Relaxed surfaces of K2C6ON8 (Fddd)

Miller indices refer to the conventional cell with roughly a = 67.2 Å, b = 13.5 Å, c = 3.8 Å. A slab's termination, or an adsorbate's site, needn't be the most stable one. Unless it was free, the lattice is the bulk crystal's, which may come from another functional.

A (310) slab (48 C, 16 K, 64 N and 8 O atoms), relaxed in r2SCAN with the first 52 atoms held:
136
Lattice="3.7017 0 0 0 39.2245 0 0 0 26.884" pbc="T T F"
N 0 10.388 11.338
N 2.776 30 11.338
N 3.435 8.065 11.399
N 3.043 27.677 11.399
N 0.752 0.949 11.579
N 2.024 20.561 11.579
N 0.925 3.295 11.669
N 1.546 18.317 11.719
N 1.851 22.907 11.669
N 1.23 37.929 11.719
O 0.925 16.147 11.802
O 1.851 35.76 11.802
K 1.851 5.95 11.916
C 0.589 11.532 11.883
K 0.925 25.562 11.916
C 2.187 31.145 11.883
C 0 9.201 12.045
C 2.776 28.814 12.045
K 2.776 14.484 12.794
K 0 34.096 12.794
C 0.744 3.299 13.018
C 2.033 22.911 13.018
N 1.099 11.46 13.108
N 1.678 31.072 13.108
N 0.267 9.229 13.352
N 2.51 28.842 13.352
N 0.267 4.489 13.532
N 2.51 24.102 13.532
N 1.099 2.259 13.776
N 1.678 21.872 13.776
C 0.744 10.42 13.866
C 2.033 30.032 13.866
K 0 18.847 14.09
K 2.776 38.459 14.09
C 0 4.517 14.839
C 2.776 24.13 14.839
C 0.589 2.186 15.001
K 1.851 7.769 14.968
C 2.187 21.799 15.001
K 0.925 27.382 14.968
O 1.851 17.184 15.082
O 0.925 36.796 15.082
N 0.925 10.424 15.215
N 1.23 15.014 15.165
N 1.851 30.036 15.215
N 1.546 34.626 15.165
N 0.752 12.77 15.305
N 2.024 32.382 15.305
N 0 3.331 15.546
N 3.435 5.654 15.485
N 2.776 22.943 15.546
N 3.043 25.266 15.485
N 2.913 0.737 8.192
K 0.132 3.273 8.158
N 3.366 18.951 8.204
N 3.565 20.349 8.192
K 2.644 22.886 8.158
N 3.112 38.563 8.204
C 2.741 6.01 8.826
C 0.035 25.622 8.826
K 2.11 15.502 8.875
K 0.666 35.114 8.875
O 0.225 13.714 9.246
O 2.551 33.326 9.246
C 2.245 1.054 9.298
N 3.391 11.525 9.282
C 0.219 18.483 9.326
C 0.532 20.666 9.298
N 3.087 31.137 9.282
C 2.557 38.096 9.326
N 2.869 7.003 9.439
N 2.963 9.274 9.367
N 3.609 26.615 9.439
N 3.514 28.886 9.367
N 1.874 2.241 9.85
N 0.903 21.853 9.85
C 0.203 12.659 9.891
N 0.306 17.259 9.889
C 2.573 32.272 9.891
N 2.471 36.871 9.889
C 3.342 10.436 9.963
N 0.757 19.537 9.986
C 3.136 30.049 9.963
N 2.019 39.149 9.986
C 3.102 8.209 10.099
C 3.376 27.822 10.099
C 1.2 2.109 11.037
C 1.576 21.721 11.037
C 0.91 17.216 11.144
C 1.47 19.459 11.121
C 1.866 36.828 11.144
C 1.306 39.071 11.121
N 0.703 12.633 11.168
N 2.073 32.245 11.168
N 0.703 1.086 15.716
C 1.866 16.115 15.74
N 2.073 20.698 15.716
C 0.91 35.728 15.74
C 1.2 11.61 15.847
C 1.306 13.872 15.763
C 1.576 31.222 15.847
C 1.47 33.485 15.763
C 3.102 5.509 16.785
C 3.376 25.122 16.785
C 3.342 3.282 16.921
N 2.019 13.794 16.898
C 3.136 22.895 16.921
N 0.757 33.407 16.898
C 0.203 1.059 16.993
N 1.874 11.478 17.034
N 2.471 16.072 16.995
C 2.573 20.672 16.993
N 0.903 31.09 17.034
N 0.306 35.685 16.995
N 2.869 6.716 17.445
N 3.609 26.328 17.445
N 2.963 4.445 17.517
N 3.514 24.057 17.517
O 0.225 0.005 17.638
N 3.391 2.194 17.602
C 2.245 12.665 17.586
C 2.557 14.848 17.558
O 2.551 19.617 17.638
N 3.087 21.806 17.602
C 0.532 32.277 17.586
C 0.219 34.46 17.558
K 0.666 17.829 18.009
K 2.11 37.441 18.009
C 2.741 7.709 18.058
C 0.035 27.321 18.058
K 0.132 10.446 18.726
N 2.913 12.982 18.692
N 3.112 14.38 18.68
K 2.644 30.058 18.726
N 3.565 32.594 18.692
N 3.366 33.992 18.68

A (331) slab (96 C, 32 K, 128 N and 16 O atoms), relaxed in r2SCAN with the first 103 atoms held:
272
Lattice="8.699 0 0 3.5441 33.9595 0 0 0 26.876" pbc="T T F"
C 6.336 2.347 11.418
C 4.356 11.73 11.394
C 3.168 13.826 11.439
N 2.764 22.748 11.42
N 10.285 27.384 11.437
K 7.331 33.564 11.364
C 5.149 4.443 11.464
K 5.717 16.568 11.493
N 6.336 3.717 11.592
N 6.422 20.707 11.623
K 4.35 26.596 11.623
C 10.316 28.685 11.587
C 6.308 30.672 11.591
N 5.14 5.738 11.661
N 5.462 12.382 11.734
N 10.586 31.419 11.737
N 7.382 1.641 11.854
C 7.524 4.388 11.898
C 6.336 6.379 11.93
K 1.987 6.467 11.941
N 7.533 5.691 12.03
N 4.214 14.401 12.036
N 7.113 27.313 11.999
N 8.63 3.671 12.065
O 6.336 7.605 12.086
K 9.318 16.495 12.07
N 7.518 18.668 12.053
C 3.168 19.237 12.125
C 5.327 13.609 12.242
C 7.082 28.61 12.179
C 8.495 2.356 12.25
N 3.168 20.607 12.299
C 3.168 23.269 12.637
N 10.772 29.239 12.706
C 11.09 30.535 12.671
N 6.813 31.294 12.717
N 0.805 1.598 12.76
O 3.168 24.495 12.792
N 6.336 14.216 12.924
O 7.518 25.279 12.892
N 3.873 18.479 12.967
C 8.295 19.239 13.013
N 8.613 20.535 12.978
C 7.518 26.504 13.047
C 1.815 2.205 13.442
C 7.346 13.458 13.434
N 7.518 29.167 13.385
C 3.603 21.163 13.505
N 2.928 1.413 13.648
O 9.504 8.209 13.598
N 7.21 12.143 13.619
C 7.518 30.537 13.559
N 11.867 31.106 13.631
K 10.067 33.279 13.614
K 5.155 9.347 13.743
N 8.308 10.123 13.654
N 3.573 22.461 13.685
C 9.504 9.435 13.754
C 8.317 11.426 13.786
N 8.459 14.173 13.83
N 1.679 3.432 13.95
N 8.799 18.355 13.947
N 2.002 10.076 14.023
N 9.504 12.097 14.092
C 4.378 19.102 14.093
C 9.069 21.088 14.097
K 6.336 23.178 14.061
N 4.263 29.067 14.061
C 3.974 1.988 14.245
C 1.993 11.371 14.22
N 9.1 22.389 14.247
K 4.969 33.206 14.191
C 2.786 4.084 14.29
C 9.504 13.468 14.266
K 3.354 16.209 14.32
N 7.922 27.026 14.264
N 3.974 3.358 14.419
K 10.686 26.237 14.449
C 7.953 28.326 14.414
C 3.945 30.313 14.418
N 2.777 5.379 14.488
N 4.06 20.348 14.45
N 3.099 12.024 14.561
N 8.223 31.06 14.564
N 5.019 1.282 14.68
C 5.161 4.029 14.725
C 3.974 6.021 14.757
K 8.323 6.109 14.768
N 4.75 26.954 14.826
N 6.268 3.312 14.892
N 5.17 5.332 14.857
O 3.974 7.246 14.912
N 1.851 14.042 14.863
K 6.955 16.136 14.897
N 5.155 18.309 14.88
C 9.504 18.878 14.952
C 4.72 28.251 15.006
C 6.132 1.997 15.077
C 2.964 13.251 15.069
N 9.504 20.248 15.126
C 9.504 22.911 15.464
N 8.409 28.88 15.533
C 8.727 30.176 15.498
N 9.417 22.907 6.762
C 9.128 21.89 7.237
K 5.911 33.774 7.535
N 4.217 10.984 7.747
N 3.215 13.085 7.741
O 5.287 8.996 7.841
K 6.361 17.156 7.833
N 8.713 20.795 7.842
C 5.366 10.216 7.939
C 4.283 12.262 7.939
C 3.382 14.366 7.875
C 3.498 32.056 8.096
N 6.59 10.807 8.237
N 6.72 3.383 8.296
K 9.531 10.111 8.263
N 4.501 15.002 8.3
K 2.693 24.915 8.266
N 7.605 31.963 8.296
N 7.507 2.237 8.379
N 5.473 12.873 8.373
N 3.679 27.734 8.392
K 5.77 0.214 8.482
C 7.524 4.443 8.542
C 6.637 12.094 8.49
C 9.356 19.992 8.501
N 7.304 5.749 8.622
C 5.554 14.227 8.622
N 4.514 18.916 8.577
C 4.675 21.619 8.614
N 8.47 29.787 8.64
C 8.754 2.606 8.68
N 4.606 22.881 8.719
N 8.778 3.955 8.762
C 8.435 6.535 8.89
N 7.766 12.683 8.877
C 8.392 31.16 8.908
N 4.127 31.504 8.916
N 1.155 1.896 8.969
C 1.191 4.711 8.96
N 1.045 6.017 8.992
O 8.288 7.756 9.048
K 2.631 16.772 8.989
K 6.633 27.107 9.046
N 2.328 4.029 9.138
K 4.554 6.83 9.084
C 3.939 28.657 9.071
N 6.636 14.763 9.158
N 9.873 19.114 9.169
C 2.241 2.689 9.3
N 9.167 27.68 9.306
C 7.722 13.937 9.356
C 5.324 19.46 9.387
N 5.357 20.884 9.54
C 9.132 29.009 9.461
N 3.293 1.965 9.776
C 5.249 23.538 9.813
O 5.229 24.782 9.818
C 4.713 30.72 9.939
N 9.226 31.724 9.917
N 8.742 14.534 10.009
N 4.347 29.462 9.991
O 9.709 25.646 10.103
N 6.271 18.806 10.15
C 10.639 19.602 10.273
N 10.739 20.914 10.269
C 9.718 26.892 10.267
C 4.222 2.569 10.547
C 9.734 13.788 10.546
N 9.801 29.534 10.587
O 3.22 8.557 10.669
N 9.604 12.466 10.697
C 5.89 21.478 10.678
C 9.849 30.916 10.741
K 3.613 33.682 10.744
N 5.302 1.765 10.834
N 2.01 10.46 10.754
N 5.851 22.813 10.792
N 5.474 31.403 10.773
K 7.366 9.714 10.935
C 3.208 9.78 10.861
C 2.007 11.764 10.912
N 2.121 14.516 10.99
N 4.058 3.796 11.064
N 2.453 18.705 11.102
N 4.387 10.434 11.161
N 6.587 29.415 11.244
N 3.171 12.445 11.267
C 6.738 19.434 11.253
C 2.662 21.459 11.324
K 8.744 23.529 11.471
N 7.166 1.26 15.564
N 4.387 30.912 15.567
N 10.22 18.109 15.747
O 9.356 24.133 15.672
O 5.212 24.905 15.676
N 3.951 13.838 15.769
C 5.247 26.134 15.818
C 5.916 18.867 15.896
N 6.184 20.194 15.975
C 8.166 1.855 16.237
C 10.171 20.819 16.226
N 5.119 28.791 16.242
C 4.937 13.074 16.3
N 0.586 1.052 16.404
N 10.112 22.127 16.406
N 9.515 30.686 16.436
N 4.777 11.759 16.534
C 5.006 30.155 16.451
O 6.936 7.752 16.577
N 6.064 13.766 16.648
C 6.981 8.987 16.716
K 2.683 9.156 16.667
N 5.8 9.708 16.688
N 6.409 17.964 16.747
N 8.073 3.077 16.783
C 5.862 11.025 16.766
C 2.223 18.726 16.753
K 4.097 22.41 16.785
C 1.655 1.605 16.93
N 8.208 9.594 16.886
N 7.07 11.66 17.037
C 7.129 13.057 17.025
N 2.182 20.045 17.03
C 6.924 20.522 17.043
N 5.787 26.659 16.977
C 0.493 3.704 17.138
C 8.261 10.892 17.084
N 2.75 0.864 17.215
N 1.69 2.965 17.197
N 7.004 21.927 17.212
K 8.499 26.271 17.167
C 5.707 27.942 17.182
N 9.42 11.513 17.275
N 8.259 13.66 17.339
N 10.526 28.547 17.272
C 10.145 29.858 17.341
N 9.201 4.988 17.401
N 2.981 17.882 17.45
K 6.134 5.442 17.489
K 10.058 15.715 17.498
K 11.873 32.566 17.511
C 3.8 1.576 17.605
C 2.86 3.623 17.599
C 1.714 5.633 17.628
N 5.506 30.675 17.591
O 1.764 6.851 17.676
C 7.372 18.413 17.653
N 3.977 2.865 17.768
N 2.896 4.896 17.804
C 9.276 12.801 17.764
N 4.935 0.825 17.922
N 7.546 19.768 17.906
C 7.614 22.628 17.997
C 5.958 0.33 18.186
N 8.075 17.495 18.214
O 3.316 24.957 18.271
N 6.224 28.522 18.292
C 6.098 29.805 18.406
C 3.713 18.241 18.468
C 3.142 26.09 18.524
C 11.146 28.41 18.466
N 10.528 30.437 18.512
K 8.096 31.742 18.637
N 10.075 13.213 18.66
K 5.853 15.972 18.657
O 8.099 23.445 18.666
N 2.999 27.221 18.901
N 11.171 29.493 19.24
N 4.435 18.331 19.385

A (131) slab (96 C, 32 K, 128 N and 16 O atoms), relaxed in r2SCAN with the first 101 atoms held:
272
Lattice="8.699 0 0 1.1814 33.7195 0 0 0 26.9085" pbc="T T F"
N 4.334 10.782 11.436
O 5.531 8.87 11.541
C 4.343 12.091 11.458
K 1.181 10.015 11.59
C 5.531 10.104 11.594
K 8.08 16.902 11.59
C 4.754 30.918 11.592
N 9.175 31.679 11.574
N 5.531 12.786 11.707
N 4.436 29.63 11.736
N 6.727 10.766 11.808
C 5.531 14.165 11.765
C 6.54 2.873 11.889
C 6.719 12.073 11.896
N 1.181 19.041 11.972
C 5.531 19.614 11.996
N 5.531 20.994 12.054
N 7.654 2.102 12.16
N 7.825 12.751 12.181
K 2.982 16.878 12.171
C 5.531 23.676 12.168
O 5.531 24.91 12.22
K 2.549 0.012 12.302
N 6.405 4.138 12.292
N 6.576 14.788 12.313
O 1.181 25.699 12.253
C 1.181 26.934 12.305
N 1.181 29.615 12.419
C 1.181 30.995 12.477
N 5.531 31.568 12.501
C 7.511 4.817 12.577
C 7.69 14.017 12.584
C 8.699 2.724 12.707
N 7.502 6.124 12.665
N 2.277 20.979 12.737
N 8.699 4.104 12.766
C 8.699 6.786 12.879
K 4.35 6.874 12.883
O 8.699 8.02 12.931
N 6.236 18.93 12.899
C 1.959 19.691 12.88
K 7.331 33.707 12.883
C 1.188 4.799 13.014
N 1.197 6.108 13.037
N 6.626 29.572 13.101
N 1.045 2.058 13.2
N 2.294 4.098 13.241
N 8.699 14.678 13.213
C 5.966 21.65 13.209
N 5.935 22.958 13.28
C 6.308 30.844 13.352
N 1.886 31.601 13.434
C 2.159 2.804 13.536
N 1.586 27.555 13.474
C 1.617 28.864 13.515
K 8.699 23.704 13.595
K 4.35 26.785 13.725
C 1.009 13.966 13.784
C 2.733 21.625 13.805
N 2.764 22.934 13.846
N 2.463 18.888 13.885
C 6.74 19.645 13.968
N 7.113 27.531 14.04
N 3.168 2.091 14.107
N 0.874 12.671 14.079
N 2.123 14.712 14.12
C 7.082 28.839 14.11
N 6.422 20.917 14.219
N 1.972 10.661 14.283
C 1.98 11.971 14.305
O 3.168 8.749 14.388
K 7.518 9.895 14.437
C 3.168 9.983 14.441
K 5.717 16.782 14.437
C 2.391 30.798 14.439
N 6.813 31.559 14.421
N 3.168 12.665 14.554
C 3.168 14.045 14.612
N 2.073 29.51 14.583
C 4.177 2.753 14.736
N 4.365 10.646 14.655
C 4.356 11.952 14.743
N 7.518 18.921 14.819
C 3.168 19.494 14.843
N 3.168 20.874 14.901
N 5.291 1.981 15.007
N 5.462 12.631 15.028
K 0.619 16.757 15.018
C 3.168 23.555 15.015
N 4.042 4.018 15.139
O 3.168 24.79 15.067
O 7.518 25.579 15.1
K 1.368 33.611 15.149
N 4.214 14.668 15.16
C 7.518 26.813 15.152
N 7.518 29.495 15.266
C 7.518 30.875 15.324
N 3.168 31.448 15.348
C 5.149 4.697 15.424
C 5.327 13.896 15.431
N 5.14 6.004 15.512
N 6.798 28.236 6.962
N 1.995 19.519 7.37
C 6.629 29.237 7.522
K 8.708 17.48 7.623
N 5.626 13.287 8.041
C 5.804 14.59 7.998
N 7.39 20.153 8.093
N 6.371 30.311 8.242
C 2.716 19.431 8.294
C 7.613 21.51 8.321
N 6.993 22.634 8.301
C 6.797 2.145 8.381
N 6.572 11.193 8.368
C 6.671 12.489 8.375
N 6.934 15.246 8.403
K 4.648 24.026 8.444
K 8.989 26.647 8.474
N 2.635 27.946 8.52
C 2.716 29.231 8.567
K 3.712 -0.003 8.747
O 7.598 9.211 8.739
C 7.701 10.433 8.661
N 7.869 13.122 8.733
N 7.771 2.668 8.764
K 3.445 10.81 8.764
C 7.969 14.5 8.825
N 8.94 11.028 8.86
C 9.011 12.334 8.943
C 7.147 30.946 8.941
N 2.746 32.007 8.904
C 8.296 19.993 9.115
O 7.232 24.77 9.086
C 0.24 3.292 9.222
N 1.456 12.943 9.246
K 4.556 16.661 9.154
N 8.763 21.323 9.151
N 0.169 4.593 9.291
N 9.062 15.065 9.326
N 3.445 19.046 9.29
C 7.507 23.566 9.265
N 1.231 2.442 9.504
N 1.429 6.504 9.548
O 3.024 25.904 9.454
C 1.349 5.22 9.573
C 1.417 14.229 9.62
C 3.159 27.146 9.555
N 3.342 29.815 9.644
C 2.688 7.1 9.706
O 2.765 8.326 9.681
C 3.42 31.271 9.676
N 7.823 31.658 9.66
K 8.542 0.044 9.797
C 2.383 3.03 9.911
N 2.46 4.41 9.858
N 3.826 6.332 9.884
C 3.719 5.027 10.007
K 6.802 7.129 10.015
N 4.289 21.114 10.04
N 8.552 19.148 10.065
C 4.2 19.772 10.124
N 3.395 2.305 10.331
N 4.764 4.264 10.293
N 2.446 14.826 10.262
C 8.558 21.878 10.406
N 8.115 23.138 10.417
N 8.635 29.654 10.422
N 3.774 27.711 10.626
C 8.595 30.953 10.635
N 4.347 31.731 10.593
C 4.567 2.987 10.652
C 3.855 29.049 10.684
C 3.397 14.087 10.882
N 4.852 18.993 11.038
C 4.942 21.734 11.024
N 5.009 23.051 11.049
N 3.25 12.781 11.145
C 9.149 19.803 11.16
K 2.352 23.721 11.179
N 9.335 27.645 11.245
N 5.51 2.242 11.255
N 4.485 14.827 11.283
K 6.542 27.078 11.312
N 8.821 21.108 11.433
C 9.292 28.94 11.355
N 8.598 20.919 15.525
C 6.339 2.611 15.553
N 6.33 3.997 15.63
C 6.322 6.669 15.747
N 3.849 18.783 15.711
C 8.269 19.616 15.712
O 6.311 7.912 15.83
C 7.512 4.695 15.9
N 7.515 6.013 15.923
K 1.937 6.327 15.916
N 7.388 1.956 16.014
C 3.844 21.53 15.955
N 3.796 22.841 16.013
N 4.265 29.413 15.992
N 8.615 4.014 16.14
N 6.299 14.56 16.07
K 5.193 33.531 16.051
C 3.937 30.703 16.233
N 8.232 31.502 16.236
N 8.045 27.434 16.255
C 8.132 28.749 16.289
C 8.481 2.704 16.413
K 6.449 23.359 16.485
C 7.361 13.899 16.612
C 8.998 21.592 16.604
N 0.839 22.791 16.648
N 8.836 18.844 16.717
C 4.564 19.473 16.667
N 7.348 12.58 16.849
N 4.55 20.806 16.824
K 1.879 26.525 16.81
N 4.936 27.432 16.921
N 0.721 1.985 17.033
N 8.384 14.734 16.951
C 4.915 28.843 17.014
K 4.152 8.969 17.14
C 8.897 30.718 17.149
N 8.61 10.68 17.21
C 8.477 11.998 17.241
N 8.818 29.379 17.227
O 1.338 8.919 17.256
N 4.372 31.389 17.296
C 1.171 10.156 17.416
N 5.285 18.637 17.415
C 0.743 14.188 17.539
C 1.815 2.548 17.613
C 5.513 26.609 17.61
N 0.837 12.798 17.663
K 4.45 16.097 17.687
C 9.205 19.594 17.72
N 1.975 3.886 17.763
N 2.241 10.91 17.814
N 8.811 20.942 17.813
C 1.467 23.129 17.871
N 2.715 1.579 18.028
C 2.075 12.207 18.034
N 1.733 14.948 17.984
N 5.509 29.392 18.04
C 5.396 30.774 18.031
N 9.662 31.43 17.978
C 3.145 4.348 18.216
K 7.764 7.836 18.168
O 1.681 24.294 18.154
O 5.976 25.696 18.157
N 3.524 5.609 18.283
C 6.083 18.866 18.411
C 3.852 2.077 18.499
K 8.289 33.659 18.503
N 4.051 3.408 18.589
N 3.009 12.962 18.57
C 1.306 21.015 18.614
C 4.851 5.871 18.666
O 5.229 7.055 18.676
N 1.457 19.612 18.695
N 1.996 22.077 18.687
N 6.179 31.575 18.66
C 2.615 14.253 18.831
N 4.99 1.469 18.87
C 5.346 3.65 18.947
N 5.792 4.89 18.994
C 1.639 30.918 18.967
N 5.932 2.44 19.141
N 6.842 18.787 19.302
K 9.183 17.146 19.506
K 4.025 32.814 19.707
N 3.028 14.94 19.822
N 2.304 30.692 19.904

A (331) slab (96 C, 32 K, 128 N and 16 O atoms), relaxed in r2SCAN with the first 140 atoms held:
272
Lattice="8.699 0 0 3.5441 33.9595 0 0 0 30.0835" pbc="T T F"
N 2.416 0.522 12.133
O 4.779 23.419 12.165
N 7.947 13.14 12.297
N 5.484 17.403 12.34
O 9.128 24.203 12.265
C 9.906 18.163 12.386
N 10.224 19.459 12.351
C 9.128 25.428 12.42
C 3.425 1.129 12.815
C 8.956 12.382 12.807
N 9.128 28.091 12.758
C 5.214 20.088 12.878
C 9.128 29.461 12.932
N 4.539 0.337 13.021
O 2.416 7.133 12.971
N 1.22 9.047 13.027
N 8.821 11.067 12.992
N 4.779 30.03 13.004
K 11.677 32.203 12.986
K 6.766 8.271 13.116
C 2.416 8.359 13.127
N 5.183 21.385 13.058
C 1.228 10.35 13.159
N 1.371 13.097 13.203
N 3.29 2.356 13.323
N 10.41 17.279 13.32
N 3.613 9.001 13.396
K 7.947 22.102 13.434
N 5.874 27.991 13.434
N 2.416 11.021 13.465
C 5.988 18.026 13.466
C 10.68 20.012 13.47
C 5.584 0.912 13.618
C 3.604 10.295 13.593
C 2.416 12.392 13.638
N 10.711 21.313 13.62
N 9.533 25.95 13.637
K 6.579 32.13 13.563
C 4.397 3.008 13.663
K 4.965 15.133 13.693
N 5.584 2.282 13.792
N 5.67 19.272 13.823
K 3.598 25.161 13.822
C 9.564 27.25 13.787
C 5.556 29.237 13.791
N 4.388 4.303 13.861
N 4.71 10.948 13.934
N 9.833 29.984 13.937
N 6.63 0.206 14.053
C 6.772 2.953 14.098
C 5.584 4.945 14.13
K 1.235 5.033 14.141
N 6.781 4.256 14.23
N 3.462 12.966 14.236
N 6.361 25.878 14.199
N 7.878 2.236 14.265
O 5.584 6.17 14.285
K 8.566 15.06 14.27
N 6.766 17.233 14.253
C 2.416 17.802 14.325
C 4.575 12.175 14.442
C 6.33 27.175 14.379
C 7.743 0.921 14.45
N 2.416 19.172 14.499
C 2.416 21.835 14.837
N 10.02 27.804 14.905
C 10.338 29.1 14.871
N 6.061 29.86 14.916
N 0.053 0.164 14.959
O 2.416 23.06 14.992
N 5.584 12.781 15.124
O 6.766 23.844 15.091
N 3.121 17.045 15.167
C 7.543 17.804 15.213
N 7.861 19.1 15.178
C 6.766 25.069 15.247
C 1.063 0.77 15.642
C 6.593 12.023 15.634
N 6.766 27.732 15.585
C 2.851 19.729 15.705
O 8.752 6.775 15.798
N 6.458 10.709 15.819
C 6.766 29.102 15.759
N 11.115 29.671 15.831
K 9.315 31.844 15.813
N 5.72 33.938 15.847
K 4.403 7.912 15.943
N 7.556 8.689 15.853
N 2.821 21.026 15.884
C 8.752 8 15.954
C 7.565 9.992 15.986
N 7.707 12.739 16.03
N 0.927 1.997 16.15
N 8.047 16.92 16.147
N 1.25 8.642 16.223
N 8.752 10.663 16.292
C 3.626 17.667 16.293
C 8.317 19.654 16.297
K 5.584 21.743 16.261
N 3.511 27.632 16.261
C 3.222 0.553 16.445
C 1.241 9.937 16.42
N 8.348 20.955 16.447
K 4.217 31.771 16.39
C 2.034 2.65 16.49
C 8.752 12.033 16.465
K 2.602 14.775 16.52
N 7.17 25.591 16.464
N 3.222 1.923 16.619
N 3.308 18.913 16.65
K 9.934 24.802 16.649
C 7.201 26.892 16.614
C 3.193 28.878 16.618
N 2.025 3.944 16.688
N 2.347 10.589 16.761
N 7.471 29.625 16.763
C 4.409 2.594 16.925
N 7.811 33.807 16.88
C 3.222 4.586 16.957
K 7.571 4.674 16.968
N 3.998 25.52 17.026
N 5.516 1.878 17.092
N 4.418 3.897 17.057
O 3.222 5.812 17.112
N 9.798 12.608 17.063
K 6.203 14.702 17.097
N 4.403 16.874 17.08
C 8.752 17.443 17.152
C 3.968 26.817 17.205
C 5.38 0.563 17.277
C 2.212 11.816 17.268
N 8.752 18.813 17.326
C 8.752 21.476 17.663
N 7.657 27.446 17.732
C 7.975 28.741 17.698
N 3.698 29.501 17.743
O 8.752 22.702 17.819
N 9.934 33.765 17.786
O 4.403 23.485 17.918
N 3.222 12.422 17.951
N 10.078 29.044 7.945
C 10.322 30.187 8.343
N 10.455 26.822 8.628
C 10.59 28.064 8.817
N 10.919 30.852 9.252
N 4.887 1.003 9.398
O 10.92 24.728 9.358
C 3.741 18.506 9.55
N 3.673 19.785 9.601
C 11.025 25.926 9.552
N 11.3 28.609 9.913
K 5.142 32.472 9.897
N 3.369 9.645 10.092
C 11.513 29.957 10.136
C 5.742 1.515 10.194
O 4.424 7.644 10.171
N 2.363 11.745 10.164
C 4.521 8.858 10.256
C 3.45 10.914 10.299
N 4.355 17.635 10.329
K 8.924 8.974 10.416
C 2.576 12.999 10.353
N 6.919 30.447 10.442
N 5.752 9.45 10.516
N 6.79 0.69 10.624
N 5.627 2.836 10.587
K 8.707 32.545 10.561
N 4.651 11.527 10.694
N 3.66 13.647 10.738
K 7.14 15.903 10.726
C 4.248 20.383 10.684
K 10.416 22.571 10.689
N 3.02 26.405 10.651
C 6.783 3.457 10.781
C 5.815 10.731 10.777
K 2.27 15.883 10.832
C 3.146 27.692 10.846
N 7.859 28.31 10.766
C 7.918 1.302 10.908
N 7.977 2.695 10.868
N 6.835 4.763 10.944
N 4.245 21.665 10.852
C 4.749 12.88 10.967
C 0.481 3.341 11.143
C 8.055 5.376 11.13
C 7.72 29.664 11.067
N 3.547 30.397 11.111
N 0.539 4.656 11.199
K 3.706 5.29 11.232
O 8.098 6.614 11.244
N 6.955 11.308 11.152
N 0.29 0.599 11.296
K 5.878 25.912 11.276
N 1.569 2.612 11.393
N 8.597 26.222 11.434
N 5.85 13.404 11.456
N 9.103 17.636 11.506
C 4.885 18.167 11.458
C 1.417 1.3 11.626
C 6.925 12.555 11.644
N 4.812 19.534 11.64
C 8.513 27.538 11.609
N 3.797 28.165 11.903
C 4.741 22.192 12.035
C 4.067 29.469 12.009
N 8.5 30.255 12.096
N 9.381 16.649 17.987
C 4.44 24.712 18.048
C 5.114 17.436 18.074
N 5.385 18.74 18.181
C 7.411 0.39 18.44
N 4.37 27.37 18.444
C 4.221 11.645 18.458
C 9.368 19.366 18.475
N 9.284 20.682 18.65
C 4.296 28.737 18.626
N 8.777 29.268 18.577
N 12.031 33.5 18.627
N 4.069 10.333 18.691
O 6.239 6.331 18.84
N 5.348 12.346 18.788
K 3.303 20.992 18.808
N 7.382 1.637 18.931
K 1.932 7.655 18.851
N 5.098 8.289 18.884
C 5.157 9.604 18.941
C 6.282 7.569 18.954
N 5.635 16.507 18.973
C 10.161 17.24 19.017
C 0.889 0.065 19.116
N 7.502 8.182 19.139
N 6.36 10.25 19.216
C 6.419 11.642 19.175
C 6.036 19.212 19.238
N 4.937 25.239 19.231
C 8.522 2.214 19.307
C 7.553 9.487 19.302
N 10.022 18.594 19.318
K 6.911 31.021 19.252
N 5.521 33.257 19.345
N 0.986 1.418 19.39
N 6.161 20.499 19.433
K 7.465 24.333 19.395
C 4.934 26.522 19.4
K 10.741 31.001 19.358
N 8.709 10.109 19.496
N 7.547 12.255 19.459
K 9.174 14.359 19.523
N 8.585 3.495 19.568
N 2.263 16.457 19.641
K 5.413 3.97 19.668
C 6.606 33.905 19.73
C 2.188 2.031 19.784
C 1.116 4.087 19.827
N 4.827 29.27 19.755
N 3.274 1.2 19.92
O 1.213 5.301 19.912
C 8.595 11.429 19.89
C 6.367 16.947 19.947
N 2.268 3.3 19.992
K 4.04 14.433 20.187
N 6.58 18.295 20.17
C 6.856 20.978 20.532
N 5.509 27.119 20.483
C 5.441 28.398 20.533
N 9.45 11.942 20.686
O 6.961 22.176 20.725
N 6.961 16.052 20.831
C 7.291 18.841 21.266
N 7.426 20.083 21.456
C 7.559 16.717 21.741
N 7.803 17.86 22.138
